Relaxed structures from a DFT study of In on Se's site in free-standing monolayer 2H-WSe2

They can include metastable forms and reference structures, such as a clean host or a free molecule. Learned potentials proposed many of the starting structures, and made any amorphous part.

A slab (InSe71W36, charge -1), relaxed in HSE06:
108
Lattice="19.7233 0 0 -9.8616 17.0809 0 0 0 19" pbc="T T F"
Se 0 1.863 7.297
Se -1.65 4.76 7.397
Se 1.65 4.759 7.398
Se -3.29 7.593 7.449
Se 0 7.629 7.418
Se 3.29 7.593 7.449
Se -1.646 10.456 7.444
Se 1.647 10.456 7.445
Se -6.57 13.27 7.439
Se -3.287 13.293 7.449
Se 3.288 13.293 7.45
Se 6.571 13.271 7.44
Se 9.862 13.253 7.426
Se -8.209 16.094 7.385
Se -4.936 16.139 7.437
Se 4.937 16.139 7.438
Se 8.21 16.095 7.386
Se 3.223 1.919 7.452
Se 6.553 1.904 7.465
Se 9.862 1.905 7.477
Se 13.17 1.905 7.465
Se 16.5 1.919 7.452
Se 4.921 4.737 7.462
Se 8.213 4.737 7.479
Se 11.511 4.737 7.479
Se 14.802 4.737 7.462
Se 6.571 7.579 7.467
Se 9.862 7.576 7.473
Se 13.152 7.579 7.467
Se -4.93 10.433 7.454
Se 4.93 10.433 7.455
Se 8.215 10.419 7.457
Se 11.509 10.419 7.457
Se 0 13.301 7.453
Se -1.646 16.145 7.463
Se 1.647 16.145 7.463
W 0.002 0.002 8.986
W -1.446 2.91 9.038
W 1.444 2.907 9.039
W 6.556 0.003 9.117
W 9.862 0.004 9.128
W 13.168 0.003 9.117
W 4.893 2.847 9.112
W 8.203 2.84 9.136
W 11.52 2.84 9.136
W 14.831 2.848 9.112
W -3.264 5.688 9.105
W 0 5.718 9.062
W 3.264 5.688 9.105
W 6.559 5.686 9.132
W 9.862 5.684 9.138
W 13.165 5.687 9.131
W -4.925 8.538 9.119
W 4.925 8.538 9.119
W 8.214 8.53 9.128
W 11.509 8.53 9.128
W -1.641 8.553 9.098
W 1.641 8.553 9.098
W -6.573 11.383 9.113
W -3.289 11.395 9.111
W 0 11.399 9.107
W 3.289 11.395 9.111
W 6.574 11.383 9.113
W 9.862 11.373 9.109
W -4.938 14.241 9.102
W -1.647 14.241 9.115
W 1.648 14.241 9.116
W 4.938 14.241 9.103
W 8.229 14.223 9.078
W 11.496 14.223 9.078
W -6.618 17.055 9.074
W 6.619 17.056 9.075
Se 3.132 1.908 10.698
Se 16.592 1.91 10.699
Se 0 7.597 10.748
Se -8.271 16.157 10.725
Se 8.273 16.158 10.724
Se 6.53 1.894 10.783
Se 9.862 1.896 10.792
Se 13.194 1.894 10.784
Se -1.57 4.739 10.761
Se 1.57 4.738 10.761
Se 4.894 4.732 10.779
Se 8.205 4.737 10.794
Se 11.518 4.738 10.794
Se 14.83 4.733 10.779
Se -3.268 7.586 10.767
Se 3.268 7.586 10.767
Se 6.562 7.587 10.787
Se 9.862 7.587 10.792
Se 13.162 7.587 10.787
Se -4.928 10.442 10.775
Se -1.642 10.445 10.766
Se 1.643 10.445 10.766
Se 4.928 10.442 10.775
Se 8.216 10.437 10.778
Se 11.507 10.437 10.777
Se -6.588 13.297 10.759
Se -3.298 13.295 10.77
Se 0 13.292 10.773
Se 3.299 13.295 10.77
Se 6.589 13.298 10.759
Se 9.862 13.284 10.752
Se -4.972 16.144 10.758
Se -1.657 16.137 10.779
Se 1.657 16.137 10.779
Se 4.973 16.144 10.759
In 0.001 1.776 11.703

A slab (InSe71W36, charge -2, net moment 1 μB), relaxed in r2SCAN+rVV10:
108
Lattice="19.7951 0 0 -9.8975 17.143 0 0 0 19" pbc="T T F"
Se 0.003 1.888 7.427
Se 3.274 1.909 7.499
Se 6.589 1.904 7.521
Se 9.898 1.905 7.532
Se 13.208 1.903 7.521
Se 16.525 1.907 7.501
Se -1.645 4.778 7.477
Se 1.649 4.783 7.472
Se 4.943 4.758 7.517
Se 8.246 4.756 7.533
Se 11.552 4.756 7.534
Se 14.856 4.756 7.519
Se -3.296 7.622 7.515
Se 0 7.641 7.497
Se 3.298 7.624 7.514
Se 6.595 7.613 7.527
Se 9.899 7.611 7.532
Se 13.202 7.612 7.528
Se -4.946 10.474 7.523
Se -1.65 10.488 7.515
Se 1.65 10.488 7.515
Se 4.947 10.475 7.521
Se 8.246 10.467 7.522
Se 11.551 10.467 7.523
Se -6.593 13.326 7.51
Se -3.297 13.337 7.518
Se -0.001 13.341 7.521
Se 3.296 13.337 7.516
Se 6.592 13.325 7.509
Se 9.898 13.318 7.501
Se -8.24 16.17 7.469
Se -4.953 16.194 7.509
Se -1.65 16.194 7.523
Se 1.649 16.194 7.523
Se 4.952 16.193 7.507
Se 8.237 16.166 7.465
W -1.548 2.877 9.123
W 1.556 2.888 9.118
W 0.004 5.728 9.149
W 9.89 17.141 9.089
W 9.898 -0.001 9.191
W 8.24 2.85 9.193
W 11.557 2.849 9.193
W 4.927 2.853 9.169
W 14.87 2.851 9.171
W -3.28 5.71 9.169
W 3.283 5.712 9.167
W 6.588 5.709 9.189
W 9.899 5.707 9.196
W 13.21 5.707 9.19
W -4.941 8.571 9.187
W -1.644 8.582 9.174
W 1.646 8.583 9.173
W 4.943 8.571 9.186
W 8.245 8.566 9.191
W 11.552 8.566 9.192
W -6.595 11.429 9.184
W -3.298 11.434 9.184
W 0 11.436 9.182
W 3.298 11.434 9.183
W 6.596 11.428 9.183
W 9.898 11.423 9.179
W -4.949 14.29 9.175
W -1.651 14.289 9.185
W 1.651 14.289 9.185
W 4.948 14.289 9.174
W 8.249 14.284 9.154
W 11.545 14.285 9.155
W -6.628 17.131 9.155
W -3.307 17.141 9.182
W 3.307 17.14 9.181
W 6.628 17.125 9.154
Se 3.201 1.914 10.8
Se 6.568 1.901 10.847
Se 13.228 1.899 10.847
Se 16.594 1.907 10.801
Se -1.599 4.734 10.83
Se 1.605 4.737 10.831
Se 14.878 4.748 10.839
Se 4.92 4.75 10.838
Se -3.282 7.609 10.84
Se 0.001 7.617 10.83
Se 3.284 7.611 10.839
Se -4.946 10.478 10.848
Se -1.648 10.48 10.845
Se 1.649 10.48 10.845
Se 4.946 10.478 10.847
Se 8.247 10.478 10.848
Se 11.549 10.478 10.848
Se -6.607 13.349 10.837
Se -3.306 13.341 10.847
Se 0 13.338 10.849
Se 3.305 13.34 10.846
Se 6.607 13.347 10.836
Se 9.897 13.343 10.825
Se -8.295 16.225 10.811
Se -4.977 16.201 10.832
Se 4.976 16.199 10.831
Se 8.289 16.222 10.815
Se 9.898 1.902 10.855
Se 8.239 4.756 10.855
Se 11.558 4.755 10.855
Se 6.589 7.614 10.852
Se 9.898 7.615 10.856
Se 13.208 7.613 10.853
Se -1.658 16.193 10.851
Se 1.658 16.193 10.85
In 0.005 1.865 11.573

A slab (InSe71W36, charge -2, net moment 1 μB), relaxed in r2SCAN+rVV10:
108
Lattice="19.7951 0 0 -9.8975 17.143 0 0 0 19" pbc="T T F"
Se 0 1.905 7.729
Se 3.319 1.891 7.659
Se 6.604 1.899 7.676
Se 9.898 1.901 7.681
Se 13.192 1.899 7.674
Se 16.479 1.89 7.659
Se -1.647 4.786 7.658
Se 1.646 4.784 7.66
Se 4.947 4.76 7.677
Se 8.248 4.759 7.681
Se 11.548 4.759 7.68
Se 14.848 4.76 7.676
Se -3.297 7.626 7.674
Se 0.001 7.626 7.674
Se 3.298 7.625 7.675
Se 6.597 7.62 7.68
Se 9.898 7.618 7.682
Se 13.199 7.619 7.68
Se -4.946 10.477 7.68
Se -1.648 10.481 7.677
Se 1.649 10.481 7.677
Se 4.947 10.477 7.68
Se 8.247 10.477 7.68
Se 11.549 10.477 7.68
Se -6.591 13.332 7.675
Se -3.294 13.332 7.678
Se 0 13.333 7.679
Se 3.295 13.332 7.677
Se 6.592 13.331 7.675
Se 9.898 13.336 7.676
Se -8.227 16.184 7.662
Se -4.943 16.187 7.676
Se -1.646 16.187 7.678
Se 1.646 16.186 7.677
Se 4.944 16.187 7.675
Se 8.227 16.181 7.658
W 4.954 2.847 9.333
W 14.842 2.846 9.331
W 1.694 2.879 9.317
W 8.249 2.853 9.344
W 11.547 2.852 9.344
W 18.105 2.884 9.316
W -3.293 5.723 9.331
W -0.002 5.724 9.337
W 3.293 5.723 9.332
W 6.598 5.713 9.341
W 9.898 5.712 9.344
W 13.198 5.713 9.34
W -4.945 8.573 9.343
W -1.648 8.58 9.34
W 1.649 8.58 9.34
W 4.946 8.574 9.343
W 8.247 8.572 9.344
W 11.55 8.572 9.344
W -6.594 11.431 9.343
W -3.295 11.43 9.344
W 0 11.431 9.343
W 3.296 11.43 9.344
W 6.595 11.43 9.343
W 9.898 11.43 9.341
W -8.236 14.288 9.332
W -4.941 14.282 9.341
W -1.647 14.284 9.344
W 1.648 14.284 9.344
W 4.941 14.282 9.34
W 8.238 14.287 9.332
W -6.589 17.141 9.338
W -3.292 17.137 9.341
W 0 17.138 9.344
W 3.292 17.137 9.34
W 6.592 17.136 9.337
W 9.894 17.095 9.318
Se 3.285 1.903 11.008
Se 6.594 1.9 11.006
Se 9.898 1.901 11.008
Se 13.202 1.9 11.005
Se 16.512 1.902 11.004
Se -1.64 4.751 11.006
Se 1.639 4.75 11.004
Se 4.939 4.757 10.994
Se 8.245 4.76 11.006
Se 11.551 4.759 11.006
Se 14.856 4.756 10.993
Se -3.293 7.617 11.004
Se 0.001 7.622 11.001
Se 3.293 7.617 11.005
Se 6.596 7.617 11.006
Se 9.898 7.619 11.006
Se 13.201 7.617 11.006
Se -4.946 10.477 11.007
Se -1.648 10.478 11.008
Se 1.649 10.478 11.008
Se 4.947 10.477 11.007
Se 8.248 10.48 11.006
Se 11.548 10.48 11.006
Se -6.597 13.34 11.005
Se -3.297 13.333 11.009
Se 0.001 13.333 11.008
Se 3.298 13.333 11.009
Se 6.598 13.339 11.005
Se 9.899 13.345 10.994
Se -8.253 16.207 11.005
Se -4.946 16.189 11.002
Se -1.648 16.188 11.009
Se 1.649 16.188 11.009
Se 4.947 16.189 11.001
Se 8.253 16.204 11.008
In 0.001 1.905 11.342

A slab (InSe71W36, charge -2, net moment 3 μB), relaxed in r2SCAN+rVV10:
108
Lattice="19.7951 0 0 -9.8975 17.143 0 0 0 19" pbc="T T F"
Se 0 1.901 7.357
Se 3.3 1.908 7.446
Se 16.496 1.909 7.446
Se -1.654 4.763 7.441
Se 1.654 4.762 7.443
Se -8.248 16.184 7.437
Se 8.249 16.184 7.436
Se 6.598 1.906 7.486
Se 9.898 1.906 7.503
Se 13.198 1.906 7.486
Se 4.95 4.762 7.486
Se 8.248 4.76 7.505
Se 11.548 4.76 7.505
Se 14.847 4.762 7.486
Se -3.299 7.617 7.488
Se 0.001 7.621 7.48
Se 3.3 7.617 7.487
Se 6.599 7.619 7.505
Se 9.898 7.618 7.505
Se 13.196 7.619 7.504
Se -4.95 10.475 7.502
Se -1.65 10.478 7.495
Se 1.651 10.477 7.495
Se 4.951 10.476 7.501
Se 8.247 10.475 7.501
Se 11.549 10.475 7.501
Se -6.599 13.332 7.486
Se -3.298 13.333 7.496
Se 0 13.334 7.496
Se 3.298 13.333 7.495
Se 6.6 13.332 7.485
Se 9.898 13.331 7.486
Se -4.947 16.191 7.481
Se -1.649 16.191 7.495
Se 1.65 16.191 7.495
Se 4.948 16.191 7.481
W 3.275 0.008 9.115
W 6.594 0.007 9.149
W 13.202 0.007 9.149
W 16.522 0.008 9.115
W 0 0.058 9.056
W -1.585 2.829 9.061
W 1.586 2.826 9.061
W 4.936 2.853 9.135
W 14.86 2.852 9.135
W -3.286 5.702 9.136
W -0.001 5.69 9.116
W 3.288 5.702 9.136
W -1.649 8.565 9.148
W 1.651 8.565 9.148
W -8.249 14.303 9.133
W -4.956 14.289 9.148
W 4.957 14.288 9.148
W 8.25 14.303 9.133
W 8.238 2.85 9.161
W 11.558 2.85 9.161
W 6.592 5.709 9.159
W 9.898 5.715 9.167
W 13.204 5.71 9.159
W -4.94 8.566 9.16
W 4.94 8.567 9.16
W 8.251 8.572 9.166
W 11.545 8.572 9.166
W -6.6 11.437 9.16
W -3.299 11.428 9.159
W 0 11.43 9.157
W 3.3 11.428 9.159
W 6.601 11.438 9.159
W 9.898 11.431 9.158
W -1.647 14.286 9.158
W 1.648 14.286 9.157
W 0.001 17.141 9.159
Se 3.222 1.906 10.77
Se 6.573 1.904 10.814
Se 9.898 1.903 10.821
Se 13.223 1.904 10.815
Se 16.575 1.907 10.769
Se -1.613 4.696 10.775
Se 1.613 4.696 10.774
Se 4.927 4.749 10.806
Se 14.869 4.749 10.805
Se 8.241 4.756 10.822
Se 11.555 4.756 10.822
Se -3.284 7.597 10.812
Se 0.001 7.589 10.795
Se 3.285 7.597 10.812
Se 6.592 7.615 10.822
Se 9.898 7.619 10.83
Se 13.203 7.615 10.822
Se -4.948 10.477 10.82
Se -1.648 10.468 10.816
Se 1.649 10.468 10.816
Se 4.95 10.477 10.82
Se 8.248 10.484 10.823
Se 11.548 10.484 10.823
Se -3.305 13.339 10.815
Se 0.001 13.334 10.821
Se 3.306 13.339 10.815
Se -6.611 13.355 10.811
Se 6.612 13.355 10.811
Se 9.898 13.358 10.801
Se -4.975 16.207 10.794
Se -1.658 16.194 10.817
Se 1.659 16.193 10.817
Se 4.977 16.206 10.793
Se -8.288 16.252 10.774
Se 8.29 16.252 10.775
In 0.005 1.896 11.643

A slab (InSe71W36, charge +1), relaxed in HSE06:
108
Lattice="19.7233 0 0 -9.8616 17.0809 0 0 0 19" pbc="T T F"
Se 0.001 1.898 7.077
Se 3.277 1.921 7.226
Se 16.447 1.922 7.226
Se -1.659 4.723 7.226
Se 1.659 4.723 7.226
Se -8.243 16.128 7.226
Se 8.245 16.13 7.226
Se 6.571 1.907 7.282
Se 9.862 1.904 7.294
Se 13.153 1.907 7.283
Se 4.937 4.747 7.28
Se 8.22 4.747 7.298
Se 11.504 4.747 7.298
Se 14.786 4.748 7.28
Se -3.293 7.584 7.282
Se 0 7.59 7.264
Se 3.294 7.583 7.283
Se 6.578 7.591 7.298
Se 9.862 7.591 7.304
Se 13.146 7.591 7.298
Se -4.936 10.435 7.294
Se -1.646 10.436 7.283
Se 1.647 10.436 7.283
Se 4.937 10.435 7.294
Se 8.22 10.435 7.298
Se 11.504 10.435 7.299
Se -6.583 13.283 7.282
Se -3.29 13.283 7.283
Se 0.001 13.285 7.284
Se 3.291 13.283 7.283
Se 6.585 13.284 7.283
Se 9.862 13.278 7.28
Se -4.931 16.132 7.264
Se -1.643 16.135 7.283
Se 1.644 16.135 7.283
Se 4.932 16.132 7.264
W 0.001 0.117 8.825
W -1.543 2.788 8.824
W 1.543 2.788 8.825
W 3.251 0.021 8.889
W 6.563 0.005 8.937
W 9.862 0.002 8.948
W 13.162 0.006 8.937
W 16.473 0.021 8.889
W 4.905 2.85 8.932
W 14.819 2.85 8.932
W 0 5.651 8.889
W 3.277 5.668 8.932
W 16.446 5.669 8.932
W -1.642 8.527 8.937
W 1.643 8.526 8.937
W -3.289 11.386 8.948
W 0 11.382 8.944
W 3.29 11.386 8.948
W -4.942 14.241 8.937
W -1.647 14.236 8.944
W 1.648 14.236 8.944
W 4.942 14.242 8.937
W 8.235 14.255 8.932
W 11.49 14.254 8.932
W 8.211 2.847 8.955
W 11.513 2.847 8.956
W 6.57 5.691 8.957
W 9.862 5.693 8.965
W 13.153 5.691 8.957
W -4.927 8.533 8.955
W 4.928 8.533 8.956
W 8.218 8.54 8.965
W 11.506 8.54 8.965
W -6.578 11.393 8.955
W 6.579 11.393 8.956
W 9.861 11.392 8.957
Se 3.184 1.895 10.544
Se 16.541 1.897 10.544
Se -1.59 4.654 10.543
Se 1.59 4.654 10.544
Se -8.268 16.222 10.544
Se 8.27 16.223 10.544
Se 6.546 1.896 10.602
Se 9.862 1.896 10.614
Se 13.179 1.897 10.603
Se 4.913 4.734 10.606
Se 8.212 4.74 10.622
Se 11.511 4.74 10.622
Se 14.81 4.734 10.606
Se 0 7.546 10.578
Se -3.272 7.566 10.602
Se 3.272 7.566 10.603
Se 6.568 7.588 10.622
Se 9.862 7.591 10.628
Se 13.156 7.588 10.622
Se -4.929 10.439 10.614
Se -1.641 10.426 10.603
Se 1.642 10.426 10.603
Se 4.93 10.439 10.614
Se 8.218 10.445 10.622
Se 11.506 10.445 10.622
Se -6.588 13.31 10.603
Se -3.296 13.292 10.603
Se 0 13.285 10.604
Se 3.297 13.292 10.603
Se 6.589 13.311 10.602
Se 9.862 13.306 10.607
Se -1.654 16.135 10.603
Se 1.655 16.136 10.603
Se -4.969 16.154 10.578
Se 4.97 16.154 10.578
In -0.002 1.899 11.923

A slab (InSe71W36, net moment 1 μB), relaxed in HSE06:
108
Lattice="19.7233 0 0 -9.8616 17.0809 0 0 0 19" pbc="T T F"
Se -0.021 1.887 7.208
Se 3.26 1.916 7.347
Se 16.44 1.913 7.329
Se 1.645 4.711 7.348
Se -1.662 4.765 7.304
Se -8.21 16.107 7.305
Se 8.235 16.13 7.331
Se 6.564 1.905 7.386
Se 9.859 1.903 7.395
Se 13.151 1.905 7.38
Se 4.924 4.741 7.389
Se 8.211 4.744 7.401
Se 11.498 4.746 7.395
Se 14.782 4.75 7.369
Se -3.294 7.598 7.371
Se 0.003 7.601 7.359
Se 3.288 7.578 7.387
Se 6.57 7.586 7.401
Se 9.855 7.588 7.4
Se 13.143 7.593 7.388
Se -4.932 10.438 7.382
Se -1.64 10.443 7.376
Se 1.651 10.44 7.384
Se 4.934 10.433 7.396
Se 8.215 10.432 7.396
Se 11.503 10.433 7.388
Se -6.572 13.276 7.371
Se -3.281 13.284 7.376
Se 0.008 13.289 7.383
Se 3.295 13.287 7.387
Se 6.582 13.284 7.381
Se 9.862 13.274 7.371
Se -4.92 16.129 7.358
Se -1.637 16.137 7.383
Se 1.65 16.137 7.386
Se 4.941 16.137 7.371
W 0.067 0.064 8.92
W -1.561 2.872 8.918
W 6.568 0.001 9.037
W 9.865 0.002 9.049
W 13.165 0.007 9.039
W 16.473 0.022 8.999
W 1.513 2.767 8.957
W 4.899 2.843 9.039
W 14.813 2.856 9.021
W -3.281 5.686 9.017
W -0.014 5.673 8.991
W 3.269 5.667 9.039
W 13.15 5.695 9.047
W -4.93 8.54 9.043
W -1.643 8.537 9.029
W 1.641 8.533 9.037
W -6.574 11.388 9.043
W -3.285 11.388 9.039
W 0.003 11.387 9.041
W 9.864 11.388 9.048
W -8.221 14.244 9.018
W -4.932 14.236 9.028
W -1.642 14.236 9.041
W 1.651 14.238 9.046
W 4.945 14.244 9.04
W 8.237 14.248 9.023
W -6.598 17.078 8.99
W 8.207 2.844 9.057
W 11.511 2.847 9.053
W 6.562 5.686 9.061
W 9.857 5.691 9.061
W 4.923 8.532 9.058
W 8.214 8.538 9.062
W 11.504 8.54 9.055
W 3.291 11.389 9.05
W 6.578 11.393 9.054
Se 16.541 1.924 10.635
Se 8.294 16.213 10.635
Se 3.181 1.876 10.653
Se 6.544 1.891 10.704
Se 9.862 1.897 10.713
Se 13.181 1.903 10.699
Se -1.609 4.702 10.658
Se 1.573 4.66 10.652
Se 4.903 4.728 10.711
Se 8.209 4.738 10.721
Se 11.512 4.743 10.715
Se 14.81 4.741 10.692
Se -3.277 7.577 10.69
Se -0.004 7.562 10.677
Se 3.266 7.567 10.705
Se 6.565 7.586 10.722
Se 9.861 7.591 10.721
Se 13.155 7.591 10.711
Se -4.927 10.44 10.703
Se -1.642 10.431 10.697
Se 1.642 10.432 10.703
Se 4.931 10.439 10.714
Se 8.22 10.445 10.716
Se 11.508 10.444 10.711
Se -6.581 13.301 10.691
Se -3.292 13.29 10.697
Se 0.003 13.287 10.703
Se 3.3 13.295 10.706
Se 6.595 13.311 10.7
Se 9.868 13.303 10.693
Se -4.957 16.142 10.677
Se -1.649 16.134 10.702
Se 1.659 16.138 10.705
Se -8.235 16.185 10.659
Se 4.974 16.157 10.683
In -0.043 1.875 11.792

A slab (InSe71W36, net moment 1 μB), relaxed in HSE06:
108
Lattice="19.7233 0 0 -9.8616 17.0809 0 0 0 19" pbc="T T F"
Se -0.011 1.919 7.206
Se 3.305 1.906 7.31
Se 16.407 1.902 7.301
Se -1.658 4.746 7.317
Se 1.651 4.717 7.341
Se -8.241 16.14 7.338
Se 6.58 1.901 7.371
Se 9.86 1.899 7.38
Se 13.138 1.9 7.368
Se 4.935 4.748 7.375
Se 8.217 4.749 7.389
Se 11.497 4.749 7.385
Se 14.779 4.752 7.363
Se -3.294 7.591 7.374
Se 0.002 7.581 7.369
Se 3.291 7.58 7.384
Se 6.575 7.594 7.398
Se 9.858 7.598 7.398
Se 13.142 7.598 7.389
Se -4.937 10.439 7.389
Se -1.643 10.431 7.382
Se 1.648 10.43 7.387
Se 4.937 10.436 7.398
Se 8.219 10.444 7.401
Se 11.5 10.444 7.397
Se -6.585 13.288 7.381
Se -3.285 13.277 7.378
Se 0.004 13.277 7.381
Se 3.292 13.278 7.385
Se 6.588 13.292 7.388
Se 9.86 13.291 7.387
Se -4.919 16.122 7.353
Se -1.638 16.127 7.373
Se 1.644 16.127 7.375
Se 4.93 16.126 7.362
Se 8.253 16.15 7.352
W 1.606 2.733 8.929
W 18.094 2.791 8.909
W 3.281 0.015 8.987
W 6.573 -0.001 9.026
W 13.154 0.002 9.028
W 16.451 0.026 8.992
W 0.037 0.148 8.954
W 4.917 2.842 9.022
W 8.215 2.845 9.043
W 11.505 2.847 9.04
W 14.8 2.848 9.012
W -0.007 5.652 8.997
W 3.281 5.666 9.028
W 13.146 5.693 9.042
W 16.435 5.675 9.014
W -4.93 8.537 9.047
W -1.642 8.525 9.035
W 1.641 8.523 9.04
W -3.287 11.383 9.044
W 0.001 11.379 9.044
W -4.933 14.238 9.031
W -1.643 14.231 9.037
W 1.647 14.232 9.041
W 4.938 14.241 9.039
W -8.228 14.262 9.035
W 8.235 14.263 9.038
W 0.002 17.079 9.038
W 6.571 5.689 9.05
W 9.859 5.695 9.053
W 4.926 8.533 9.056
W 8.216 8.544 9.062
W 11.503 8.545 9.057
W -6.577 11.397 9.052
W 3.289 11.383 9.051
W 6.578 11.398 9.059
W 9.862 11.401 9.059
Se 1.601 4.629 10.633
Se -1.621 4.654 10.636
Se 8.271 16.24 10.645
Se 3.23 1.875 10.662
Se 6.556 1.892 10.69
Se 9.862 1.894 10.702
Se 13.167 1.899 10.688
Se 16.493 1.901 10.651
Se 4.916 4.727 10.698
Se 8.214 4.738 10.711
Se 11.508 4.74 10.707
Se 14.802 4.734 10.686
Se -0.003 7.543 10.681
Se -3.278 7.564 10.693
Se 3.272 7.559 10.703
Se 6.568 7.585 10.717
Se 9.861 7.592 10.719
Se 13.153 7.588 10.71
Se -4.929 10.438 10.708
Se -1.642 10.422 10.701
Se 1.641 10.423 10.705
Se 4.93 10.438 10.715
Se 8.218 10.449 10.721
Se 11.507 10.448 10.718
Se -6.582 13.312 10.699
Se -3.291 13.288 10.698
Se 0.001 13.282 10.701
Se 3.294 13.291 10.704
Se 6.588 13.317 10.706
Se 9.865 13.316 10.709
Se -4.949 16.145 10.673
Se -1.649 16.132 10.694
Se 1.652 16.135 10.696
Se -8.239 16.226 10.657
Se 4.958 16.154 10.678
In -0.015 1.942 11.794

A slab (InSe71W36, charge -1, net moment 2 μB), relaxed in HSE06:
108
Lattice="19.7233 0 0 -9.8616 17.0809 0 0 0 19" pbc="T T F"
Se 0 1.898 7.333
Se 3.294 1.9 7.401
Se 6.575 1.899 7.446
Se 13.148 1.899 7.446
Se 16.43 1.9 7.401
Se -1.648 4.75 7.401
Se 1.649 4.75 7.401
Se 4.933 4.746 7.444
Se 14.79 4.746 7.444
Se -3.289 7.592 7.447
Se 0 7.594 7.438
Se 3.289 7.592 7.446
Se -6.575 13.283 7.446
Se 6.575 13.283 7.446
Se 9.862 13.282 7.443
Se -8.217 16.125 7.401
Se -4.929 16.131 7.438
Se 4.928 16.13 7.438
Se 8.216 16.125 7.401
Se 9.862 1.899 7.457
Se 8.219 4.745 7.459
Se 11.505 4.744 7.459
Se 6.575 7.592 7.459
Se 9.862 7.591 7.463
Se 13.149 7.592 7.459
Se -4.932 10.438 7.457
Se -1.644 10.44 7.451
Se 1.644 10.44 7.451
Se 4.932 10.438 7.457
Se 8.218 10.438 7.459
Se 11.506 10.438 7.459
Se -3.286 13.284 7.451
Se 0 13.285 7.454
Se 3.286 13.284 7.451
Se -1.642 16.131 7.451
Se 1.642 16.131 7.451
W -0.001 0.049 9.017
W -1.601 2.823 9.017
W 1.601 2.822 9.017
W 3.27 0.01 9.074
W 6.571 0 9.105
W 9.861 -0.001 9.115
W 13.153 0 9.105
W 16.453 0.009 9.074
W 4.917 2.845 9.093
W 8.214 2.844 9.116
W 11.509 2.844 9.116
W 14.807 2.844 9.093
W -3.278 5.683 9.093
W 0 5.675 9.074
W 3.278 5.683 9.093
W 6.571 5.691 9.115
W 9.862 5.692 9.122
W 13.153 5.691 9.115
W -4.927 8.538 9.116
W -1.642 8.537 9.105
W 1.642 8.537 9.105
W 4.927 8.538 9.116
W 8.217 8.541 9.122
W 11.507 8.541 9.122
W -6.575 11.392 9.116
W -3.286 11.388 9.115
W 0 11.386 9.113
W 3.286 11.388 9.115
W 6.575 11.392 9.116
W 9.862 11.391 9.115
W -8.223 14.247 9.093
W -4.933 14.237 9.105
W -1.645 14.235 9.113
W 1.644 14.235 9.113
W 4.933 14.237 9.105
W 8.223 14.247 9.093
Se 3.218 1.899 10.73
Se 16.505 1.899 10.73
Se -1.61 4.684 10.731
Se 1.61 4.684 10.731
Se -8.254 16.191 10.73
Se 8.254 16.191 10.731
Se 6.552 1.897 10.766
Se 9.862 1.896 10.776
Se 13.171 1.897 10.766
Se 4.913 4.734 10.761
Se 8.212 4.741 10.778
Se 11.511 4.741 10.778
Se 14.811 4.734 10.761
Se -3.275 7.573 10.766
Se 0 7.564 10.751
Se 3.275 7.573 10.766
Se 6.568 7.588 10.778
Se 9.862 7.591 10.782
Se 13.155 7.588 10.778
Se -4.929 10.439 10.776
Se -1.642 10.431 10.772
Se 1.642 10.431 10.772
Se 4.929 10.439 10.776
Se 8.218 10.445 10.778
Se 11.505 10.445 10.778
Se -6.585 13.305 10.766
Se -3.293 13.29 10.772
Se 0 13.285 10.774
Se 3.293 13.29 10.772
Se 6.585 13.305 10.766
Se 9.862 13.306 10.761
Se -4.955 16.145 10.751
Se -1.651 16.134 10.772
Se 1.65 16.134 10.772
Se 4.954 16.145 10.751
In 0 1.899 11.667
